Relaxed surfaces of LaBaZnAu3 (P21/m)

Miller indices refer to the conventional cell with roughly a = 8.2 Å, b = 4.8 Å, c = 7.8 Å, beta = 90.5°. A slab's termination, or an adsorbate's site, needn't be the most stable one. Unless it was free, the lattice is the bulk crystal's, which may come from another functional.

A (001) slab with Ba2 beyond the crystal's formula (Au12Ba6La4Zn4), relaxed in r2SCAN:
26
Lattice="4.6989 0 0 0 8.2091 0 0 0 31.9765" pbc="T T F"
Ba 3.524 1.998 8.108
Ba 1.175 6.126 8.083
Au 1.175 3.331 10.028
Au 3.524 4.931 10.042
Au 1.175 0.489 10.212
Zn 3.524 7.537 10.287
La 3.524 2.137 11.899
La 1.175 5.953 11.981
Au 3.524 7.601 13.546
Zn 1.175 0.536 13.57
Au 1.175 3.141 13.771
Au 3.524 4.761 13.802
Ba 3.524 1.95 15.997
Ba 1.175 6.058 15.979
Au 1.175 3.247 18.174
Au 3.524 4.866 18.206
Au 1.175 0.406 18.43
Zn 3.524 7.471 18.406
La 3.524 2.054 19.995
La 1.175 5.87 20.077
Zn 1.175 0.47 21.69
Au 3.524 7.518 21.764
Au 1.175 3.077 21.935
Au 3.524 4.676 21.948
Ba 3.524 1.881 23.894
Ba 1.175 6.01 23.868

A (001) slab with Au6Ba6Zn2 beyond the crystal's formula (Au12Ba8La2Zn4), relaxed in r2SCAN:
26
Lattice="4.6989 0 0 0 8.2091 0 0 0 32.0808" pbc="T T F"
Ba 3.524 2.061 7.742
Ba 1.175 6.04 7.822
Zn 1.175 0.581 9.713
Au 1.175 3.176 9.71
Au 3.524 7.631 9.655
Au 3.524 4.773 9.752
Ba 3.524 2.025 11.997
Ba 1.175 6.078 11.968
Au 1.175 3.312 14.187
Au 3.524 4.936 14.216
Au 1.175 0.468 14.417
Zn 3.524 7.545 14.397
La 3.524 2.128 15.998
La 1.175 5.947 16.082
Zn 1.175 0.529 17.683
Au 3.524 7.607 17.664
Au 1.175 3.139 17.865
Au 3.524 4.762 17.893
Ba 3.524 1.996 20.112
Ba 1.175 6.049 20.084
Au 1.175 3.301 22.329
Au 1.175 0.444 22.426
Au 3.524 4.898 22.371
Zn 3.524 7.493 22.368
Ba 3.524 2.035 24.259
Ba 1.175 6.013 24.339

A (001) slab with Au2Ba4 beyond the crystal's formula (Au26Ba12La8Zn8), relaxed in r2SCAN:
54
Lattice="4.6989 0 0 0 16.4182 0 0 0 36.9197" pbc="T T F"
Au 3.524 15.685 8.638
Ba 1.175 6.103 10.542
Ba 1.175 14.421 10.477
Ba 3.524 1.854 10.562
Ba 3.524 10.216 10.573
Au 1.175 3.32 12.487
Au 3.524 4.921 12.503
Au 1.175 11.539 12.48
Au 3.524 13.134 12.568
Zn 3.524 7.532 12.728
Au 1.175 8.688 12.657
Au 1.175 0.482 12.781
Zn 3.524 15.736 12.891
La 3.524 2.175 14.383
La 1.175 5.953 14.448
La 3.524 10.327 14.366
La 1.175 14.12 14.467
Zn 1.175 0.531 15.991
Au 3.524 7.597 16.02
Au 3.524 15.805 15.984
Zn 1.175 8.733 16.055
Au 1.175 3.143 16.246
Au 1.175 11.336 16.242
Au 3.524 4.766 16.291
Au 3.524 12.958 16.283
Ba 3.524 1.935 18.467
Ba 1.175 6.058 18.454
Ba 3.524 10.159 18.466
Ba 1.175 14.281 18.453
Au 1.175 3.258 20.637
Au 1.175 11.451 20.629
Au 3.524 4.881 20.678
Au 3.524 13.073 20.674
Au 1.175 0.411 20.936
Zn 3.524 7.484 20.865
Au 1.175 8.62 20.9
Zn 3.524 15.685 20.928
La 3.524 2.097 22.452
La 3.524 10.264 22.472
La 1.175 14.041 22.536
La 1.175 5.889 22.553
Zn 1.175 0.481 24.029
Au 3.524 15.735 24.139
Zn 1.175 8.685 24.192
Au 3.524 7.528 24.263
Au 1.175 3.083 24.352
Au 3.524 4.678 24.44
Au 1.175 11.296 24.417
Au 3.524 12.896 24.433
Ba 1.175 6.001 26.347
Ba 3.524 1.795 26.442
Ba 3.524 10.114 26.378
Ba 1.175 14.363 26.358
Au 1.175 0.532 28.282

A (001) slab with Ba2 beyond the crystal's formula (Au24Ba10La8Zn8), relaxed in r2SCAN:
50
Lattice="4.6989 0 0 0 16.4182 0 0 0 31.9765" pbc="T T F"
Ba 3.524 10.289 8.043
Ba 1.175 6.052 8.086
Ba 1.175 14.579 8.183
Au 1.175 11.577 9.985
Au 3.524 13.188 9.995
Au 1.175 3.33 10.143
Au 3.524 4.973 10.1
Au 1.175 8.714 10.12
Zn 3.524 7.582 10.195
Zn 3.524 15.781 10.426
Au 1.175 0.492 10.547
La 3.524 2.211 11.849
La 3.524 10.356 11.869
La 1.175 5.977 11.983
La 1.175 14.098 12.031
Zn 1.175 0.551 13.517
Au 3.524 7.619 13.543
Au 3.524 15.817 13.544
Zn 1.175 8.745 13.576
Au 1.175 3.155 13.786
Au 3.524 4.777 13.809
Au 1.175 11.339 13.762
Au 3.524 12.96 13.824
Ba 3.524 1.929 15.967
Ba 1.175 6.06 15.989
Ba 3.524 10.157 15.987
Ba 1.175 14.287 16.009
Au 1.175 3.256 18.153
Au 3.524 4.877 18.215
Au 1.175 11.44 18.167
Au 3.524 13.062 18.191
Au 1.175 0.4 18.432
Zn 3.524 7.471 18.4
Au 1.175 8.597 18.433
Zn 3.524 15.665 18.46
La 3.524 2.119 19.946
La 3.524 10.24 19.993
La 1.175 5.861 20.107
La 1.175 14.005 20.128
Au 3.524 15.725 21.429
Zn 1.175 0.435 21.55
Zn 1.175 8.634 21.782
Au 3.524 12.887 21.833
Au 3.524 7.503 21.856
Au 1.175 11.243 21.877
Au 1.175 3.028 21.982
Au 3.524 4.639 21.992
Ba 3.524 1.637 23.793
Ba 1.175 5.928 23.933
Ba 3.524 10.165 23.89

A (001) slab with Ba2La2 beyond the crystal's formula (Au24Ba10La10Zn8), relaxed in r2SCAN:
52
Lattice="8.2091 0 0 0 9.3979 0 0 0 31.9765" pbc="T T F"
Ba 6.127 8.223 8.039
Ba 1.997 1.203 8.075
Ba 1.997 5.845 8.074
La 6.116 3.521 8.507
Au 4.915 1.177 10.008
Au 3.313 3.524 10.017
Au 4.914 5.872 10.007
Au 3.335 8.223 10.009
Au 0.472 3.523 10.171
Au 0.491 8.223 10.201
Zn 7.523 1.165 10.263
Zn 7.523 5.883 10.261
La 2.12 1.175 11.867
La 2.122 5.873 11.866
La 5.939 3.525 12.047
La 5.943 8.223 11.954
Au 7.597 1.173 13.537
Au 7.598 5.876 13.534
Zn 0.546 3.524 13.575
Zn 0.531 8.224 13.553
Au 4.748 1.163 13.806
Au 3.138 3.523 13.774
Au 4.749 5.885 13.806
Au 3.13 8.224 13.752
Ba 1.949 1.171 15.997
Ba 6.059 3.52 15.995
Ba 1.948 5.877 15.982
Ba 6.058 8.226 15.979
Au 4.877 1.174 18.225
Au 3.258 3.512 18.17
Au 4.869 5.875 18.203
Au 3.259 8.235 18.171
Zn 7.477 1.174 18.423
Au 0.41 3.522 18.443
Zn 7.462 5.874 18.401
Au 0.41 8.225 18.439
La 2.069 5.873 19.93
La 2.064 1.175 20.022
La 5.886 3.525 20.11
La 5.887 8.223 20.109
Zn 0.484 3.515 21.716
Zn 0.484 8.233 21.714
Au 7.516 1.175 21.776
Au 7.535 5.874 21.806
Au 4.672 1.174 21.968
Au 3.093 3.526 21.969
Au 4.695 5.874 21.959
Au 3.093 8.221 21.968
La 1.891 5.877 23.47
Ba 1.88 1.175 23.937
Ba 6.01 3.553 23.902
Ba 6.011 8.195 23.901

A (001) slab with Au6Ba6La2 beyond the crystal's formula (Au24Ba12La8Zn6), relaxed in r2SCAN:
50
Lattice="4.6989 0 0 0 16.4182 0 0 0 31.9765" pbc="T T F"
Ba 3.524 2.048 8.122
Ba 1.175 6.149 8.093
Ba 1.175 14.278 8.096
Ba 3.524 10.083 8.186
Au 1.175 3.376 10.056
Au 3.524 4.984 10.056
Au 1.175 11.494 10.079
Au 3.524 13.094 10.067
Au 1.175 0.493 10.174
Au 1.175 8.645 10.23
Zn 3.524 15.732 10.247
La 3.524 2.126 11.903
La 3.524 10.237 11.94
La 1.175 6.026 11.957
La 1.175 14.181 11.982
Zn 1.175 0.543 13.612
Au 3.524 15.803 13.572
Au 1.175 3.158 13.725
Au 3.524 4.766 13.74
Au 3.524 7.593 13.688
Zn 1.175 8.743 13.657
Au 1.175 11.346 13.725
Au 3.524 12.949 13.763
Ba 3.524 1.972 15.999
Ba 1.175 6.018 15.96
Ba 3.524 10.198 16.016
Ba 1.175 14.244 15.977
Au 1.175 3.267 18.213
Au 1.175 11.45 18.237
Au 3.524 4.871 18.251
Zn 3.524 7.473 18.319
Au 1.175 8.624 18.288
Au 3.524 13.058 18.252
Au 1.175 0.413 18.405
Zn 3.524 15.673 18.364
La 3.524 2.036 19.994
La 1.175 5.98 20.036
La 3.524 10.191 20.02
La 1.175 14.09 20.073
Zn 1.175 0.485 21.73
Au 3.524 7.571 21.747
Au 3.524 15.723 21.803
Au 1.175 3.122 21.91
Au 3.524 4.722 21.898
Au 1.175 11.232 21.921
Au 3.524 12.84 21.92
Ba 1.175 6.133 23.79
Ba 3.524 1.938 23.881
Ba 3.524 10.067 23.883
Ba 1.175 14.169 23.854
